Relaxed surfaces of CdRh6Si3As (P-6m2)

Miller indices refer to the conventional cell with roughly a = 7.1 Å, c = 3.7 Å. A slab's termination, or an adsorbate's site, needn't be the most stable one. Unless it was free, the lattice is the bulk crystal's, which may come from another functional.

A (10-10) slab (2 As, 2 Cd, 12 Rh and 6 Si atoms), relaxed in RPBE with the first 15 atoms held:
22
Lattice="3.6785 0 0 0 7.1931 0 0 0 26.3964" pbc="T T F"
Cd 0 0 6.087
Rh 1.839 2.007 7.17
Rh 1.839 5.186 7.17
As 0 3.597 7.883
Si 1.839 0 8.464
Rh 0 1.415 9.276
Rh 0 5.778 9.276
Rh 1.839 3.597 9.854
Si 1.839 1.44 10.924
Si 1.839 5.753 10.924
Rh 0 0 11.727
Cd 0 3.597 12.169
Rh 1.839 1.591 13.327
Rh 1.839 5.602 13.327
As 0 0 14.246
Si 1.839 3.597 14.673
Rh 0 2.161 15.501
Rh 0 5.032 15.501
Rh 1.839 0 16.016
Si 1.839 2.156 17.116
Si 1.839 5.038 17.116
Rh 0 3.597 17.906

A (10-10) slab (2 As, 2 Cd, 12 Rh and 6 Si atoms), relaxed in RPBE with the first 15 atoms held:
22
Lattice="3.6785 0 0 0 7.1931 0 0 0 26.3964" pbc="T T F"
Rh 0 3.597 5.994
Si 1.839 2.158 6.786
Si 1.839 5.035 6.786
Rh 1.839 0 7.882
Rh 0 2.161 8.399
Rh 0 5.032 8.399
Si 1.839 3.597 9.237
As 0 0 9.65
Rh 1.839 1.591 10.569
Rh 1.839 5.602 10.569
Cd 0 3.597 11.727
Rh 0 0 12.169
Si 1.839 1.44 12.972
Si 1.839 5.753 12.972
Rh 1.839 3.597 14.042
Rh 0 1.428 14.584
Rh 0 5.766 14.584
Si 1.839 0 15.411
As 0 3.597 16.004
Rh 1.839 2.004 16.702
Rh 1.839 5.189 16.702
Cd 0 0 17.784

A (10-10) slab with CO added as an adsorbate (4 As, 1 C, 4 Cd, 1 O, 24 Rh and 12 Si atoms), relaxed in RPBE with the first 30 atoms held:
46
Lattice="-7.357 0 0 -3.6785 -7.1931 0 0 0 26.3964" pbc="T T F"
Cd -3.679 0 6.087
Cd 0 0 6.087
Rh -9.196 -5.186 7.17
Rh -5.518 -5.186 7.17
Rh -5.518 -2.007 7.17
Rh -1.839 -2.007 7.17
As -7.357 -3.597 7.883
As -3.679 -3.597 7.883
Si -5.518 0 8.464
Si -1.839 0 8.464
Rh -7.357 -5.778 9.276
Rh -3.679 -5.778 9.276
Rh -7.357 -1.415 9.276
Rh -3.679 -1.415 9.276
Rh -5.518 -3.597 9.854
Rh -1.839 -3.597 9.854
Si -9.196 -5.753 10.924
Si -5.518 -5.753 10.924
Si -5.518 -1.44 10.924
Si -1.839 -1.44 10.924
Rh -3.679 0 11.727
Rh 0 0 11.727
Cd -7.357 -3.597 12.169
Cd -3.679 -3.597 12.169
Rh -9.196 -5.602 13.327
Rh -5.518 -5.602 13.327
Rh -5.518 -1.591 13.327
Rh -1.839 -1.591 13.327
As -3.679 0 14.246
As 0 0 14.246
Si -5.518 -3.596 14.672
Si -1.839 -3.596 14.672
Rh -7.357 -5.034 15.493
Rh -3.679 -5.025 15.53
Rh -7.357 -2.158 15.493
Rh -3.679 -2.168 15.533
Rh -5.518 0.001 16.012
Rh -1.839 0 16.012
Si -9.192 -5.049 17.119
Si -5.523 -5.049 17.118
Si -5.525 -2.143 17.119
Si -1.833 -2.142 17.119
Rh -7.36 -3.597 17.89
Rh -3.678 -3.597 18.004
C -3.676 -3.616 19.892
O -3.669 -3.636 21.051

A (10-10) slab with CO added as an adsorbate (4 As, 1 C, 4 Cd, 1 O, 24 Rh and 12 Si atoms), relaxed in RPBE with the first 30 atoms held:
46
Lattice="-7.357 0 0 -3.6785 -7.1931 0 0 0 26.3964" pbc="T T F"
Rh -7.357 -3.597 5.994
Rh -3.679 -3.597 5.994
Si -9.196 -5.035 6.786
Si -5.518 -5.035 6.786
Si -5.518 -2.158 6.786
Si -1.839 -2.158 6.786
Rh -5.518 0 7.882
Rh -1.839 0 7.882
Rh -7.357 -5.032 8.399
Rh -3.679 -5.032 8.399
Rh -7.357 -2.161 8.399
Rh -3.679 -2.161 8.399
Si -5.518 -3.597 9.237
Si -1.839 -3.597 9.237
As -3.679 0 9.65
As 0 0 9.65
Rh -9.196 -5.602 10.569
Rh -5.518 -5.602 10.569
Rh -5.518 -1.591 10.569
Rh -1.839 -1.591 10.569
Cd -7.357 -3.597 11.727
Cd -3.679 -3.597 11.727
Rh -3.679 0 12.169
Rh 0 0 12.169
Si -9.196 -5.753 12.972
Si -5.518 -5.753 12.972
Si -5.518 -1.44 12.972
Si -1.839 -1.44 12.972
Rh -5.518 -3.597 14.042
Rh -1.839 -3.597 14.042
Rh -7.359 -5.758 14.578
Rh -3.677 -5.758 14.578
Rh -7.399 -1.419 14.615
Rh -3.638 -1.419 14.617
Si -9.197 -7.175 15.428
Si -5.517 -7.147 15.407
As -7.35 -3.578 15.974
As -3.685 -3.576 15.976
Rh -9.196 -5.119 16.685
Rh -5.517 -5.144 16.683
Rh -5.52 -2.005 16.675
Rh -1.832 -1.96 17.005
Cd -7.395 -7.098 17.75
Cd -3.638 -7.095 17.755
C -1.843 -2.416 18.829
O -1.847 -2.673 19.964
